Relaxed structures from a DFT study of a neutral C atom on As's site in clean GaAs(111)B-2×2

They can include metastable forms and reference structures, such as a clean host or a free molecule. Learned potentials proposed many of the starting structures, and made any amorphous part.

A slab (As71CGa60H18, net moment 1 μB), relaxed in r2SCAN+rVV10 with the first 45 atoms held:
150
Lattice="13.834 0 0 6.917 11.9806 0 0 0 32.5" pbc="T T F"
H 12.394 0.087 6
H 0.795 1.204 6
H 7.562 2.704 6
H 5.477 4.08 6
H 7.712 5.197 6
H 14.479 6.697 6
H 12.394 8.073 6
H 14.628 9.191 6
H 7.562 10.691 6
As 0 0 6.51
As 6.917 3.994 6.51
As 13.834 7.987 6.51
H 6.917 0 7.4
H 3.458 1.997 7.4
H 10.375 1.997 7.4
H 13.834 3.994 7.4
H 3.459 5.99 7.4
H 10.376 5.99 7.4
H 6.917 7.987 7.4
H 10.376 9.984 7.4
H 17.293 9.984 7.4
Ga 0 0 8.97
Ga 6.917 0 8.97
Ga 3.458 1.997 8.97
Ga 10.375 1.997 8.97
Ga 6.917 3.994 8.97
Ga 13.834 3.994 8.97
Ga 3.459 5.99 8.97
Ga 10.376 5.99 8.97
Ga 6.917 7.987 8.97
Ga 13.834 7.987 8.97
Ga 10.376 9.984 8.97
Ga 17.293 9.984 8.97
As 2.306 0 9.785
As 9.223 0 9.785
As 5.764 1.997 9.785
As 12.681 1.997 9.785
As 2.306 3.994 9.785
As 9.223 3.994 9.785
As 5.764 5.99 9.785
As 12.681 5.99 9.785
As 9.223 7.987 9.785
As 16.14 7.987 9.785
As 5.764 9.984 9.785
As 12.681 9.984 9.785
Ga 2.281 -0.001 12.243
Ga 9.215 0.001 12.204
Ga 5.781 2.012 12.231
Ga 12.698 1.982 12.23
Ga 9.198 3.994 12.242
Ga 16.13 3.993 12.204
Ga 5.78 5.977 12.23
Ga 12.699 6.005 12.231
Ga 9.214 7.989 12.204
Ga 16.116 7.987 12.243
Ga 5.782 9.998 12.23
Ga 12.7 9.97 12.23
As 4.616 -0.001 13.017
As 4.602 3.994 13.01
As 11.532 3.993 13.016
As 4.616 7.988 13.02
As 11.521 7.989 13.01
As 18.438 11.979 13.011
As 8.073 1.987 13.068
As 14.989 2.005 13.066
As 8.072 6.002 13.067
As 14.991 5.98 13.069
As 8.072 9.974 13.072
As 14.992 9.994 13.066
Ga 4.609 3.994 15.429
Ga 11.53 7.99 15.429
Ga 18.447 11.978 15.431
Ga 8.067 1.99 15.517
Ga 14.98 2.002 15.513
Ga 11.538 3.993 15.483
Ga 8.065 6 15.514
Ga 14.985 5.982 15.519
Ga 4.621 7.989 15.489
Ga 8.065 9.977 15.523
Ga 14.987 9.993 15.513
Ga 11.538 11.979 15.484
As 13.806 0.001 16.295
As 3.471 2.013 16.272
As 10.394 1.974 16.277
As 6.888 3.995 16.281
As 3.477 5.972 16.283
As 10.392 6.012 16.272
As 13.811 7.989 16.281
As 10.391 9.964 16.283
As 17.309 10.004 16.286
As 13.83 3.991 16.362
As 6.913 7.986 16.371
As 13.832 11.979 16.363
Ga 13.771 0.005 18.737
Ga 10.412 1.942 18.718
Ga 3.484 2.041 18.711
Ga 6.853 3.996 18.718
Ga 3.497 5.943 18.726
Ga 10.409 6.043 18.711
Ga 13.782 7.992 18.717
Ga 10.405 9.931 18.726
Ga 17.323 10.038 18.731
Ga 13.832 3.991 18.832
Ga 6.915 7.987 18.843
Ga 13.833 11.979 18.832
As 9.225 3.992 19.278
As 16.144 7.988 19.317
As 9.221 11.978 19.317
As 5.752 2.005 19.627
As 2.321 3.991 19.636
As 12.681 6.006 19.627
As 12.677 9.971 19.646
As 9.233 0.006 19.658
As 12.672 1.993 19.668
As 5.764 5.977 19.665
As 9.237 7.981 19.654
As 19.592 9.995 19.657
Ga 9.236 3.974 21.632
Ga 16.149 7.984 21.683
Ga 9.223 11.973 21.683
Ga 5.676 2.148 22.103
Ga 2.492 3.987 22.122
Ga 12.596 6.143 22.103
Ga 9.43 7.977 22.147
Ga 12.594 9.82 22.13
Ga 19.508 10.141 22.143
Ga 9.405 0.007 22.158
Ga 12.584 1.843 22.166
Ga 5.668 5.807 22.155
As 1.199 1.915 22.693
As 8.096 2.083 22.694
As 11.442 4.015 22.696
As 8.119 5.906 22.717
As 15.035 6.061 22.679
As 18.363 7.978 22.701
As 15.035 9.903 22.693
As 8.121 10.05 22.698
As 11.444 11.975 22.682
As 4.607 3.963 23.305
As 11.554 7.974 23.305
As 18.447 11.975 23.324
C 8.642 5.001 24.316
As 8.242 3.214 24.925
As 10.388 4.453 24.928
As 3.754 0 25.003
As 1.606 1.242 25.01
As 15.415 6.732 25
As 17.565 7.975 25.015
As 15.414 9.214 25.01
As 8.52 10.74 25.013

A slab (As71CGa60H18), relaxed in r2SCAN+rVV10 with the first 45 atoms held:
150
Lattice="13.834 0 0 6.917 11.9806 0 0 0 32.5" pbc="T T F"
H 12.394 0.087 6
H 0.795 1.204 6
H 7.562 2.704 6
H 5.477 4.08 6
H 7.712 5.197 6
H 14.479 6.697 6
H 12.394 8.073 6
H 14.628 9.191 6
H 7.562 10.691 6
As 0 0 6.51
As 6.917 3.994 6.51
As 13.834 7.987 6.51
H 6.917 0 7.4
H 3.458 1.997 7.4
H 10.375 1.997 7.4
H 13.834 3.994 7.4
H 3.459 5.99 7.4
H 10.376 5.99 7.4
H 6.917 7.987 7.4
H 10.376 9.984 7.4
H 17.293 9.984 7.4
Ga 0 0 8.97
Ga 6.917 0 8.97
Ga 3.458 1.997 8.97
Ga 10.375 1.997 8.97
Ga 6.917 3.994 8.97
Ga 13.834 3.994 8.97
Ga 3.459 5.99 8.97
Ga 10.376 5.99 8.97
Ga 6.917 7.987 8.97
Ga 13.834 7.987 8.97
Ga 10.376 9.984 8.97
Ga 17.293 9.984 8.97
As 2.306 0 9.785
As 9.223 0 9.785
As 5.764 1.997 9.785
As 12.681 1.997 9.785
As 2.306 3.994 9.785
As 9.223 3.994 9.785
As 5.764 5.99 9.785
As 12.681 5.99 9.785
As 9.223 7.987 9.785
As 16.14 7.987 9.785
As 5.764 9.984 9.785
As 12.681 9.984 9.785
Ga 2.283 0 12.24
Ga 5.782 2.009 12.232
Ga 12.7 1.979 12.23
Ga 9.2 3.991 12.241
Ga 16.13 3.992 12.204
Ga 5.781 5.974 12.23
Ga 12.701 6.004 12.232
Ga 9.216 7.987 12.204
Ga 16.114 7.985 12.24
Ga 5.78 10.001 12.232
Ga 12.701 9.969 12.23
Ga 16.134 11.978 12.204
As 11.519 0.003 13.025
As 4.6 3.993 13.015
As 11.534 3.991 13.017
As 4.612 7.988 13.014
As 11.523 7.99 13.015
As 11.531 11.979 13.023
As 8.075 1.985 13.069
As 14.99 2.006 13.071
As 8.074 5.999 13.063
As 14.992 5.98 13.075
As 8.074 9.978 13.067
As 14.991 9.993 13.071
Ga 11.526 0.005 15.45
Ga 4.609 3.989 15.435
Ga 11.535 7.988 15.436
Ga 8.071 1.983 15.517
Ga 14.984 1.999 15.52
Ga 11.541 3.987 15.483
Ga 8.068 5.995 15.509
Ga 14.994 5.979 15.526
Ga 4.618 7.985 15.479
Ga 8.07 9.978 15.514
Ga 14.987 9.988 15.52
Ga 11.536 11.969 15.492
As 13.807 0.002 16.303
As 3.472 2.01 16.29
As 10.387 1.988 16.311
As 6.889 3.991 16.277
As 3.484 5.973 16.303
As 10.395 6.008 16.268
As 6.91 7.992 16.342
As 13.813 7.987 16.299
As 10.387 9.959 16.304
As 17.309 10.004 16.294
As 13.832 3.993 16.369
As 13.829 11.978 16.369
Ga 3.493 2.029 18.734
Ga 6.866 3.999 18.71
Ga 10.4 6.034 18.703
Ga 13.788 7.978 18.74
Ga 17.333 10.029 18.739
Ga 20.691 11.973 18.746
Ga 10.396 1.97 18.765
Ga 13.836 3.994 18.841
Ga 3.521 5.936 18.756
Ga 6.923 7.972 18.803
Ga 10.398 9.906 18.756
Ga 13.829 11.977 18.841
As 16.151 7.985 19.34
As 9.22 11.97 19.34
As 9.207 4.023 19.352
As 9.23 0.007 19.66
As 5.758 2.014 19.654
As 12.673 1.995 19.67
As 2.327 3.992 19.654
As 5.794 5.985 19.671
As 12.671 6.004 19.654
As 9.214 7.959 19.661
As 12.673 9.967 19.664
As 19.597 9.986 19.666
Ga 9.056 4.285 21.722
Ga 16.211 7.967 21.713
Ga 9.207 11.91 21.714
Ga 5.698 2.147 22.15
Ga 2.574 4.005 22.144
Ga 12.585 6.123 22.15
Ga 9.387 0.033 22.157
Ga 12.571 1.872 22.164
Ga 6.125 5.806 22.161
Ga 9.203 7.582 22.156
Ga 12.539 9.758 22.151
Ga 19.518 10.125 22.169
C 8.143 5.864 22.585
As 1.22 1.913 22.696
As 8.126 2.178 22.664
As 11.345 4.036 22.667
As 15.05 6.06 22.702
As 4.624 7.918 22.689
As 8.124 9.94 22.687
As 15.028 9.884 22.696
As 11.438 11.961 22.706
As 11.521 0.009 23.314
As 4.733 4.067 23.27
As 11.403 7.917 23.27
As 8.339 5.527 24.535
As 8.331 3.048 24.938
As 10.489 4.294 24.94
As 1.569 1.187 25.015
As 15.475 6.734 25.021
As 17.631 7.972 24.999
As 15.482 9.218 25.015
As 8.489 10.683 24.998
As 10.64 11.931 25.023

A slab (As71CGa60H18, net moment 1 μB), relaxed in r2SCAN+rVV10 with the first 45 atoms held:
150
Lattice="13.834 0 0 6.917 11.9806 0 0 0 32.5" pbc="T T F"
H 12.394 0.087 6
H 0.795 1.204 6
H 7.562 2.704 6
H 5.477 4.08 6
H 7.712 5.197 6
H 14.479 6.697 6
H 12.394 8.073 6
H 14.628 9.191 6
H 7.562 10.691 6
As 0 0 6.51
As 6.917 3.994 6.51
As 13.834 7.987 6.51
H 6.917 0 7.4
H 3.458 1.997 7.4
H 10.375 1.997 7.4
H 13.834 3.994 7.4
H 3.459 5.99 7.4
H 10.376 5.99 7.4
H 6.917 7.987 7.4
H 10.376 9.984 7.4
H 17.293 9.984 7.4
Ga 0 0 8.97
Ga 6.917 0 8.97
Ga 3.458 1.997 8.97
Ga 10.375 1.997 8.97
Ga 6.917 3.994 8.97
Ga 13.834 3.994 8.97
Ga 3.459 5.99 8.97
Ga 10.376 5.99 8.97
Ga 6.917 7.987 8.97
Ga 13.834 7.987 8.97
Ga 10.376 9.984 8.97
Ga 17.293 9.984 8.97
As 2.306 0 9.785
As 9.223 0 9.785
As 5.764 1.997 9.785
As 12.681 1.997 9.785
As 2.306 3.994 9.785
As 9.223 3.994 9.785
As 5.764 5.99 9.785
As 12.681 5.99 9.785
As 9.223 7.987 9.785
As 16.14 7.987 9.785
As 5.764 9.984 9.785
As 12.681 9.984 9.785
Ga 2.281 0.001 12.242
Ga 9.215 -0.001 12.204
Ga 5.782 2.011 12.23
Ga 12.697 1.982 12.23
Ga 9.198 3.994 12.242
Ga 16.13 3.994 12.204
Ga 5.782 5.977 12.23
Ga 12.697 6.006 12.23
Ga 9.215 7.989 12.204
Ga 16.115 7.987 12.242
Ga 5.782 10.001 12.23
Ga 12.699 9.968 12.23
As 11.521 0 13.016
As 4.604 3.994 13.008
As 11.531 3.994 13.017
As 4.616 7.989 13.015
As 11.521 7.987 13.016
As 11.533 11.979 13.015
As 8.074 1.986 13.067
As 14.988 2.006 13.067
As 8.074 6.001 13.067
As 14.988 5.981 13.067
As 8.073 9.975 13.068
As 14.991 9.993 13.068
Ga 11.529 0 15.439
Ga 4.612 3.994 15.427
Ga 11.529 7.987 15.439
Ga 8.068 1.988 15.515
Ga 14.98 2.003 15.515
Ga 11.535 3.994 15.483
Ga 8.069 6 15.514
Ga 14.98 5.984 15.515
Ga 4.622 7.991 15.48
Ga 8.067 9.979 15.517
Ga 14.984 9.989 15.517
Ga 11.539 11.978 15.48
As 13.809 -0.001 16.294
As 3.474 2.013 16.267
As 10.392 1.98 16.285
As 6.894 3.993 16.276
As 3.474 5.974 16.267
As 10.392 6.008 16.285
As 13.809 7.988 16.294
As 10.391 9.966 16.285
As 17.308 10.002 16.285
As 13.828 3.993 16.359
As 6.913 7.988 16.359
As 13.83 11.979 16.359
Ga 13.779 -0.001 18.736
Ga 3.493 2.049 18.704
Ga 10.407 1.954 18.729
Ga 6.853 3.994 18.71
Ga 3.493 5.939 18.704
Ga 10.407 6.034 18.729
Ga 13.78 7.988 18.736
Ga 10.405 9.94 18.729
Ga 17.322 10.029 18.729
Ga 6.915 -0.001 18.827
Ga 13.83 3.994 18.828
Ga 6.916 7.989 18.827
As 2.311 0.007 19.325
As 9.215 3.994 19.324
As 16.145 7.98 19.324
As 9.233 0.002 19.64
As 5.759 2.006 19.631
As 2.319 3.993 19.621
As 5.759 5.981 19.631
As 9.233 7.985 19.64
As 12.68 1.988 19.651
As 12.68 5.998 19.65
As 12.676 9.978 19.651
As 19.593 9.989 19.65
Ga 2.318 0.02 21.694
Ga 9.201 3.994 21.693
Ga 16.152 7.969 21.693
Ga 9.384 0.02 22.129
Ga 12.618 1.848 22.136
Ga 5.587 2.305 22.113
Ga 2.661 3.994 22.106
Ga 5.586 5.683 22.113
Ga 12.619 6.139 22.136
Ga 9.384 7.967 22.129
Ga 12.583 9.855 22.136
Ga 19.502 10.113 22.136
C 4.611 3.993 22.427
As 4.534 0.07 22.707
As 1.253 1.965 22.704
As 8.049 2.099 22.704
As 11.432 3.994 22.691
As 8.049 5.889 22.704
As 15.088 6.023 22.704
As 18.368 7.917 22.707
As 15.036 9.9 22.688
As 8.12 10.068 22.688
As 11.527 -0.001 23.291
As 11.527 7.987 23.291
As 1.587 1.24 25.02
As 8.507 2.752 25.02
As 10.656 3.994 25.009
As 8.507 5.237 25.02
As 15.421 6.746 25.019
As 17.573 7.988 25.022
As 15.423 9.229 25.007
As 8.505 10.738 25.007
As 10.655 11.978 25.022

A slab (As71CGa60H18), relaxed in r2SCAN+rVV10 with the first 45 atoms held:
150
Lattice="13.834 0 0 6.917 11.9806 0 0 0 32.5" pbc="T T F"
H 12.394 0.087 6
H 0.795 1.204 6
H 7.562 2.704 6
H 5.477 4.08 6
H 7.712 5.197 6
H 14.479 6.697 6
H 12.394 8.073 6
H 14.628 9.191 6
H 7.562 10.691 6
As 0 0 6.51
As 6.917 3.994 6.51
As 13.834 7.987 6.51
H 6.917 0 7.4
H 3.458 1.997 7.4
H 10.375 1.997 7.4
H 13.834 3.994 7.4
H 3.459 5.99 7.4
H 10.376 5.99 7.4
H 6.917 7.987 7.4
H 10.376 9.984 7.4
H 17.293 9.984 7.4
Ga 0 0 8.97
Ga 6.917 0 8.97
Ga 3.458 1.997 8.97
Ga 10.375 1.997 8.97
Ga 6.917 3.994 8.97
Ga 13.834 3.994 8.97
Ga 3.459 5.99 8.97
Ga 10.376 5.99 8.97
Ga 6.917 7.987 8.97
Ga 13.834 7.987 8.97
Ga 10.376 9.984 8.97
Ga 17.293 9.984 8.97
As 2.306 0 9.785
As 9.223 0 9.785
As 5.764 1.997 9.785
As 12.681 1.997 9.785
As 2.306 3.994 9.785
As 9.223 3.994 9.785
As 5.764 5.99 9.785
As 12.681 5.99 9.785
As 9.223 7.987 9.785
As 16.14 7.987 9.785
As 5.764 9.984 9.785
As 12.681 9.984 9.785
Ga 5.783 2.01 12.229
Ga 12.699 1.98 12.229
Ga 2.314 3.991 12.21
Ga 9.199 3.991 12.237
Ga 5.784 5.973 12.229
Ga 12.699 6.003 12.229
Ga 9.217 7.984 12.203
Ga 16.116 7.985 12.24
Ga 12.692 9.953 12.236
Ga 19.609 10.01 12.235
Ga 9.199 11.978 12.24
Ga 16.133 11.979 12.203
As 11.512 0.015 13.042
As 4.62 3.994 13.042
As 11.533 3.994 13.008
As 4.616 7.99 13.012
As 11.512 7.972 13.042
As 11.533 11.977 13.011
As 1.159 2.008 13.066
As 8.072 1.986 13.06
As 8.073 6 13.061
As 14.992 5.979 13.063
As 8.069 9.975 13.064
As 14.987 9.992 13.066
Ga 11.509 0.035 15.476
Ga 8.078 2 15.503
Ga 14.987 2.007 15.512
Ga 4.66 3.988 15.477
Ga 11.521 3.989 15.468
Ga 8.079 5.975 15.503
Ga 14.987 5.968 15.509
Ga 11.509 7.943 15.477
Ga 4.631 7.987 15.475
Ga 8.061 9.967 15.51
Ga 14.978 9.989 15.512
Ga 11.548 11.97 15.475
As 13.807 0.006 16.283
As 3.482 2.013 16.274
As 10.366 2.024 16.344
As 3.48 5.974 16.271
As 10.368 5.964 16.347
As 13.806 7.98 16.283
As 10.387 9.962 16.271
As 17.305 10.007 16.274
As 6.917 0.008 16.359
As 6.942 3.993 16.356
As 13.82 3.993 16.358
As 6.917 7.978 16.358
Ga 13.75 0.034 18.717
Ga 3.547 2.045 18.711
Ga 3.545 5.926 18.708
Ga 13.748 7.939 18.717
Ga 10.396 9.881 18.708
Ga 17.308 10.071 18.711
Ga 10.204 2.302 18.807
Ga 7.279 3.986 18.812
Ga 13.833 3.984 18.835
Ga 10.205 5.672 18.807
Ga 6.921 7.976 18.835
Ga 13.839 11.975 18.835
As 16.14 7.983 19.294
As 9.227 11.979 19.294
C 9.225 3.992 19.366
As 9.25 0.096 19.592
As 12.585 2.022 19.602
As 5.84 2.067 19.605
As 2.332 3.992 19.619
As 5.835 5.917 19.6
As 12.583 5.96 19.605
As 9.252 7.891 19.591
As 12.67 9.961 19.629
As 19.587 10.004 19.629
Ga 9.227 3.99 21.35
Ga 16.145 7.98 21.66
Ga 9.229 11.974 21.66
Ga 9.402 0.005 22.066
Ga 12.588 1.844 22.073
Ga 5.693 2.15 22.077
Ga 2.51 3.984 22.104
Ga 5.694 5.822 22.072
Ga 12.585 6.129 22.077
Ga 9.404 7.964 22.065
Ga 12.588 9.803 22.112
Ga 19.502 10.151 22.112
As 8.142 2.109 22.552
As 11.397 3.989 22.555
As 8.141 5.869 22.551
As 1.196 1.917 22.657
As 15.029 6.058 22.658
As 18.367 7.979 22.66
As 15.036 9.907 22.657
As 8.117 10.049 22.658
As 11.45 11.979 22.662
As 11.515 0.019 23.265
As 4.634 3.992 23.268
As 11.516 7.965 23.268
As 8.509 2.75 24.868
As 10.655 3.99 24.87
As 8.51 5.228 24.868
As 3.742 0 24.98
As 1.586 1.231 24.976
As 15.421 6.743 24.977
As 17.578 7.975 24.979
As 15.434 9.227 24.977
As 8.514 10.729 24.977

A slab (As71CGa60H18), relaxed in r2SCAN+rVV10 with the first 45 atoms held:
150
Lattice="13.834 0 0 6.917 11.9806 0 0 0 32.5" pbc="T T F"
H 12.394 0.087 6
H 0.795 1.204 6
H 7.562 2.704 6
H 5.477 4.08 6
H 7.712 5.197 6
H 14.479 6.697 6
H 12.394 8.073 6
H 14.628 9.191 6
H 7.562 10.691 6
As 0 0 6.51
As 6.917 3.994 6.51
As 13.834 7.987 6.51
H 6.917 0 7.4
H 3.458 1.997 7.4
H 10.375 1.997 7.4
H 13.834 3.994 7.4
H 3.459 5.99 7.4
H 10.376 5.99 7.4
H 6.917 7.987 7.4
H 10.376 9.984 7.4
H 17.293 9.984 7.4
Ga 0 0 8.97
Ga 6.917 0 8.97
Ga 3.458 1.997 8.97
Ga 10.375 1.997 8.97
Ga 6.917 3.994 8.97
Ga 13.834 3.994 8.97
Ga 3.459 5.99 8.97
Ga 10.376 5.99 8.97
Ga 6.917 7.987 8.97
Ga 13.834 7.987 8.97
Ga 10.376 9.984 8.97
Ga 17.293 9.984 8.97
As 2.306 0 9.785
As 9.223 0 9.785
As 5.764 1.997 9.785
As 12.681 1.997 9.785
As 2.306 3.994 9.785
As 9.223 3.994 9.785
As 5.764 5.99 9.785
As 12.681 5.99 9.785
As 9.223 7.987 9.785
As 16.14 7.987 9.785
As 5.764 9.984 9.785
As 12.681 9.984 9.785
Ga 9.21 0.008 12.208
Ga 5.783 2.01 12.23
Ga 12.7 1.979 12.228
Ga 9.198 3.992 12.241
Ga 16.133 3.991 12.204
Ga 5.784 5.973 12.227
Ga 12.712 6.003 12.234
Ga 9.214 7.984 12.204
Ga 16.119 7.983 12.241
Ga 5.784 9.995 12.229
Ga 12.701 9.966 12.229
Ga 9.194 11.968 12.246
As 11.519 0.001 13.011
As 4.604 3.994 13.01
As 11.534 3.995 13.012
As 4.616 7.986 13.011
As 11.523 7.986 13.01
As 11.53 11.978 13.013
As 1.156 2.003 13.066
As 8.066 1.998 13.09
As 8.074 5.999 13.065
As 15.004 5.98 13.091
As 8.066 9.962 13.091
As 14.992 9.995 13.066
Ga 4.625 4.005 15.427
Ga 11.533 7.975 15.43
Ga 18.444 11.971 15.43
Ga 1.156 1.993 15.514
Ga 11.54 3.997 15.476
Ga 8.048 5.994 15.51
Ga 4.637 7.961 15.473
Ga 14.995 9.988 15.513
Ga 11.535 11.975 15.477
Ga 8.05 2.018 15.55
Ga 15.025 5.977 15.551
Ga 8.05 9.938 15.553
As 3.479 2.02 16.272
As 10.39 1.983 16.273
As 3.515 5.971 16.344
As 10.383 6.009 16.278
As 13.814 7.987 16.283
As 10.389 9.959 16.279
As 17.317 9.992 16.278
As 20.722 11.975 16.289
As 6.91 0.002 16.355
As 6.87 4.027 16.352
As 13.833 3.992 16.355
As 6.892 7.951 16.424
Ga 3.499 2.039 18.714
Ga 10.384 1.977 18.712
Ga 10.404 6.024 18.724
Ga 13.824 7.97 18.719
Ga 10.375 9.89 18.72
Ga 17.33 10.012 18.724
Ga 20.685 11.925 18.727
Ga 6.905 0.034 18.821
Ga 13.88 3.997 18.821
Ga 6.692 4.302 18.82
Ga 3.853 5.941 18.814
Ga 6.728 7.646 18.925
As 9.139 4.023 19.271
As 16.211 7.925 19.27
As 9.223 11.972 19.305
C 5.753 5.968 19.544
As 9.236 0.003 19.622
As 12.678 1.985 19.635
As 5.774 2.093 19.602
As 2.391 4.046 19.591
As 12.683 5.999 19.636
As 9.148 7.944 19.608
As 5.773 9.897 19.619
As 12.676 9.97 19.635
Ga 9.248 4.006 21.63
Ga 5.676 5.821 21.581
Ga 16.151 8.002 21.631
Ga 9.226 11.969 21.672
Ga 9.414 0 22.107
Ga 12.6 1.834 22.124
Ga 5.668 2.174 22.069
Ga 2.521 3.989 22.061
Ga 12.599 6.15 22.12
Ga 9.412 7.957 22.078
Ga 12.599 9.822 22.124
Ga 19.494 10.127 22.085
As 8.062 5.916 22.541
As 18.395 7.938 22.548
As 8.115 2.084 22.635
As 15.048 6.066 22.638
As 4.533 0.014 22.671
As 1.215 1.927 22.667
As 11.438 4 22.685
As 15.05 9.902 22.679
As 8.113 10.047 22.666
As 4.699 4.144 23.094
As 11.519 7.989 23.284
As 18.451 11.972 23.282
As 8.37 5.263 24.882
As 17.673 7.882 24.887
As 3.748 0.001 24.99
As 1.597 1.242 24.988
As 8.443 2.788 24.952
As 10.563 4.081 24.978
As 15.492 6.707 24.954
As 15.552 9.189 24.975
As 8.513 10.738 24.983

A slab (As71CGa60H18), relaxed in r2SCAN+rVV10 with the first 45 atoms held:
150
Lattice="13.834 0 0 6.917 11.9806 0 0 0 32.5" pbc="T T F"
H 12.394 0.087 6
H 0.795 1.204 6
H 7.562 2.704 6
H 5.477 4.08 6
H 7.712 5.197 6
H 14.479 6.697 6
H 12.394 8.073 6
H 14.628 9.191 6
H 7.562 10.691 6
As 0 0 6.51
As 6.917 3.994 6.51
As 13.834 7.987 6.51
H 6.917 0 7.4
H 3.458 1.997 7.4
H 10.375 1.997 7.4
H 13.834 3.994 7.4
H 3.459 5.99 7.4
H 10.376 5.99 7.4
H 6.917 7.987 7.4
H 10.376 9.984 7.4
H 17.293 9.984 7.4
Ga 0 0 8.97
Ga 6.917 0 8.97
Ga 3.458 1.997 8.97
Ga 10.375 1.997 8.97
Ga 6.917 3.994 8.97
Ga 13.834 3.994 8.97
Ga 3.459 5.99 8.97
Ga 10.376 5.99 8.97
Ga 6.917 7.987 8.97
Ga 13.834 7.987 8.97
Ga 10.376 9.984 8.97
Ga 17.293 9.984 8.97
As 2.306 0 9.785
As 9.223 0 9.785
As 5.764 1.997 9.785
As 12.681 1.997 9.785
As 2.306 3.994 9.785
As 9.223 3.994 9.785
As 5.764 5.99 9.785
As 12.681 5.99 9.785
As 9.223 7.987 9.785
As 16.14 7.987 9.785
As 5.764 9.984 9.785
As 12.681 9.984 9.785
Ga 9.196 0.032 12.218
Ga 5.794 2.029 12.224
Ga 12.703 1.985 12.226
Ga 2.345 3.989 12.22
Ga 9.177 3.99 12.235
Ga 5.796 5.948 12.224
Ga 12.701 5.992 12.226
Ga 9.196 7.947 12.218
Ga 16.125 7.988 12.238
Ga 5.775 9.992 12.226
Ga 12.693 9.967 12.227
Ga 9.208 11.971 12.238
As 4.621 0.008 13.009
As 11.514 0.007 12.999
As 11.522 3.993 13.009
As 4.621 7.977 13.009
As 11.514 7.979 12.999
As 1.166 2.008 13.053
As 8.052 2.022 13.129
As 4.645 3.993 13.089
As 8.053 5.965 13.131
As 14.998 5.978 13.052
As 8.07 9.965 13.053
As 14.987 10.002 13.055
Ga 11.497 0.034 15.415
Ga 11.493 7.937 15.414
Ga 1.206 2.011 15.494
Ga 5 3.984 15.538
Ga 11.534 3.984 15.476
Ga 15.036 5.963 15.492
Ga 4.629 7.972 15.476
Ga 8.056 9.918 15.495
Ga 14.969 10.036 15.497
Ga 11.547 11.978 15.475
Ga 7.878 2.315 15.605
Ga 7.879 5.659 15.606
As 13.81 -0.001 16.245
As 10.3 2.014 16.237
As 3.553 2.071 16.235
As 3.548 5.912 16.232
As 10.299 5.967 16.239
As 13.805 7.984 16.245
As 6.925 0.094 16.321
C 6.898 3.993 16.253
As 13.838 3.991 16.333
As 6.927 7.891 16.32
As 10.389 9.956 16.25
As 17.306 10.008 16.25
Ga 6.876 3.986 18.278
Ga 3.513 2.027 18.662
Ga 10.412 1.961 18.664
Ga 3.514 5.938 18.659
Ga 10.41 6.007 18.666
Ga 13.78 7.979 18.676
Ga 10.41 9.917 18.685
Ga 17.324 10.032 18.684
Ga 20.698 11.97 18.676
Ga 6.901 0.007 18.774
Ga 13.845 3.984 18.795
Ga 6.903 7.963 18.773
As 9.172 3.989 19.216
As 16.145 7.98 19.265
As 9.227 11.976 19.266
As 5.8 2.073 19.515
As 5.8 5.908 19.515
As 9.231 0.009 19.588
As 12.677 1.98 19.602
As 2.334 3.989 19.585
As 12.676 5.998 19.603
As 9.232 7.97 19.59
As 12.682 9.972 19.605
As 19.597 9.987 19.605
Ga 9.184 3.986 21.583
Ga 16.139 7.977 21.628
Ga 9.222 11.977 21.629
Ga 5.686 2.18 22.004
Ga 5.686 5.791 22.004
Ga 12.586 1.828 22.081
Ga 2.502 3.985 22.062
Ga 12.585 6.143 22.082
Ga 9.416 7.979 22.068
Ga 12.594 9.816 22.086
Ga 19.511 10.135 22.085
Ga 16.332 11.971 22.067
As 4.539 0.014 22.599
As 1.199 1.92 22.637
As 8.111 2.064 22.618
As 11.413 3.986 22.6
As 8.111 5.909 22.618
As 15.033 6.053 22.635
As 18.373 7.959 22.599
As 15.041 9.898 22.646
As 8.124 10.055 22.646
As 4.627 3.988 23.227
As 11.527 7.983 23.261
As 18.444 11.973 23.26
As 3.777 0.029 24.927
As 8.491 2.745 24.934
As 10.642 3.985 24.922
As 8.492 5.226 24.935
As 17.611 7.942 24.927
As 1.615 1.247 24.953
As 15.449 6.725 24.952
As 15.473 9.208 24.957
As 8.554 10.745 24.958
